Relaxed crystal structures

PrAgZn (Imm2), relaxed in r2SCAN:
{"group": "Imm2", "cell": {"a": 4.682, "b": 7.386, "c": 7.839}, "sites": [["Pr", "2a", 0, 0, 0], ["Pr", "2b", 0, 0.5, 0.076], ["Ag", "4d", 0, 0.2068, 0.3752], ["Zn", "4d", 0, 0.3102, 0.7078]]}

La2Ag3Zn (Cm), relaxed in r2SCAN:
{"group": "Cm", "cell": {"a": 10.938, "b": 4.758, "c": 7.352, "beta": 131.63}, "sites": [["La", "2a", 0, 0, 0], ["La", "2a", 0.0619, 0, 0.5666], ["Ag", "2a", 0.356, 0, 0.5691], ["Ag", "2a", 0.3775, 0, 0.1645], ["Ag", "2a", 0.6952, 0, 0.9906], ["Zn", "2a", 0.7012, 0, 0.4088]]}

CuAgZn2 (P4/mmm), relaxed in r2SCAN:
{"group": "P4/mmm", "cell": {"a": 2.937, "c": 6.476}, "sites": [["Cu", "1a", 0, 0, 0], ["Ag", "1b", 0, 0, 0.5], ["Zn", "2h", 0.5, 0.5, 0.2215]]}

CuAgZn2 (Fm-3m), relaxed in r2SCAN:
{"group": "Fm-3m", "cell": {"a": 6.078}, "sites": [["Cu", "4a", 0, 0, 0], ["Ag", "4b", 0.5, 0.5, 0.5], ["Zn", "8c", 0.25, 0.25, 0.25]]}

Cs2AgZn2 (R-3m), relaxed in r2SCAN:
{"group": "R-3m", "cell": {"a": 4.593, "c": 34.705}, "sites": [["Cs", "6c", 0, 0, 0.4251], ["Ag", "3a", 0, 0, 0], ["Zn", "6c", 0, 0, 0.3253]]}

La3Ag2Zn2Si4 (Immm), relaxed in r2SCAN:
{"group": "Immm", "cell": {"a": 4.259, "b": 4.366, "c": 25.108}, "sites": [["La", "2a", 0, 0, 0], ["La", "4j", 0.5, 0, 0.1463], ["Ag", "4i", 0, 0, 0.2502], ["Zn", "4j", 0.5, 0, 0.4056], ["Si", "4i", 0, 0, 0.4527], ["Si", "4j", 0.5, 0, 0.3104]]}

BaAg2Zn3 (Cmcm), relaxed in r2SCAN:
{"group": "Cmcm", "cell": {"a": 10.682, "b": 8.397, "c": 5.742}, "sites": [["Ba", "4c", 0, 0.1739, 0.25], ["Ag", "8e", 0.2945, 0, 0], ["Zn", "4c", 0, 0.5861, 0.25], ["Zn", "8g", 0.1841, 0.7761, 0.25]]}

BaAg2Zn3 (P6/mmm), relaxed in r2SCAN:
{"group": "P6/mmm", "cell": {"a": 5.74, "c": 4.428}, "sites": [["Ba", "1a", 0, 0, 0], ["Ag", "2c", "1/3", "2/3", 0], ["Zn", "3g", 0.5, 0, 0.5]]}

CaAg2Zn3 (P6/mmm), relaxed in r2SCAN:
{"group": "P6/mmm", "cell": {"a": 5.369, "c": 4.426}, "sites": [["Ca", "1a", 0, 0, 0], ["Ag", "2c", "1/3", "2/3", 0], ["Zn", "3g", 0.5, 0, 0.5]]}
